Relaxed structures from a DFT study of gaseous Fe(CO)3(CNMe); name: tricarbonyl(methyl isocyanide)iron

They can include metastable forms and fragments. An ion may have rearranged or come apart. Learned potentials proposed many of the starting structures.

The neutral form of Fe(CO)3(CNMe) (5 C, 1 Fe, 3 H, 1 N and 3 O atoms, triplet), relaxed in ωB97X-D3(BJ):
13
pbc="F F F"
Fe -1.191 0.337 -0.496
C -1.873 1.898 0.199
O -2.323 2.868 0.611
C -2.682 -0.72 -0.278
O -3.631 -1.35 -0.157
C -1.405 0.735 -2.281
O -1.574 0.997 -3.383
C 0.578 -0.222 0.205
N 1.611 -0.541 0.623
C 2.878 -0.926 1.14
H 3.67 -0.583 0.46
H 2.919 -2.021 1.228
H 3.022 -0.472 2.13

The cation of Fe(CO)3(CNMe) (5 C, 1 Fe, 3 H, 1 N and 3 O atoms, charge +1, doublet), relaxed in ωB97X-D3(BJ):
13
pbc="F F F"
Fe -1.475 -0.215 -0.2
C -1.805 1.1 1.117
O -1.984 1.887 1.905
C -3.314 -0.475 -0.443
O -4.422 -0.632 -0.59
C -1.088 -1.522 -1.509
O -0.844 -2.3 -2.288
C 0.439 0.06 0.056
N 1.567 0.225 0.208
C 2.971 0.431 0.4
H 3.132 1.449 0.778
H 3.484 0.298 -0.562
H 3.338 -0.305 1.128

The anion of Fe(CO)3(CNMe) (5 C, 1 Fe, 3 H, 1 N and 3 O atoms, charge -1, doublet), relaxed in ωB97X-D3(BJ):
13
pbc="F F F"
Fe -1.065 -0.022 0.722
C -2.612 0.783 1.092
O -3.643 1.272 1.314
C -0.471 -0.941 2.125
O -0.096 -1.577 3.024
C -1.655 -1.373 -0.275
O -2.021 -2.248 -0.947
C 0.138 0.69 -0.402
N 0.976 1.124 -1.172
C 2.338 0.659 -1.33
H 3.042 1.49 -1.156
H 2.577 -0.164 -0.633
H 2.493 0.304 -2.362

The neutral form of Fe(CO)2(CNMe) (4 C, 1 Fe, 3 H, 1 N and 2 O atoms, triplet), relaxed in ωB97X-D3(BJ):
11
pbc="F F F"
Fe -1.499 -0.5 0.62
C -2.472 -0.322 -0.895
O -3.11 -0.217 -1.844
C -2.819 -1.086 1.73
O -3.698 -1.449 2.369
C 0.325 0.016 0.211
N 1.405 0.334 -0.075
C 2.716 0.729 -0.456
H 3.449 0.123 0.077
H 2.863 1.781 -0.206
H 2.84 0.591 -1.531

The cation of Fe(CO)2(CNMe) (4 C, 1 Fe, 3 H, 1 N and 2 O atoms, charge +1, quartet), relaxed in ωB97X-D3(BJ):
11
pbc="F F F"
Fe -1.491 -0.462 0.544
C -2.788 -0.287 -1.022
O -3.499 -0.191 -1.884
C -2.87 -1.11 1.815
O -3.661 -1.476 2.523
C 0.413 0.058 0.103
N 1.499 0.35 -0.135
C 2.853 0.713 -0.432
H 3.5 0.302 0.341
H 2.926 1.8 -0.448
H 3.118 0.302 -1.406

The anion of Fe(CO)2(CNMe) (4 C, 1 Fe, 3 H, 1 N and 2 O atoms, charge -1, doublet), relaxed in ωB97X-D3(BJ):
11
pbc="F F F"
Fe -1.402 0.341 -0.056
C -2.846 1.02 -0.837
O -3.821 1.453 -1.304
C -2.027 -0.217 1.504
O -2.478 -0.571 2.519
C 0.305 0.223 -0.661
N 1.473 0.129 -1.039
C 2.492 -0.478 -0.189
H 2.935 -1.336 -0.705
H 2.077 -0.81 0.772
H 3.293 0.246 -0.004
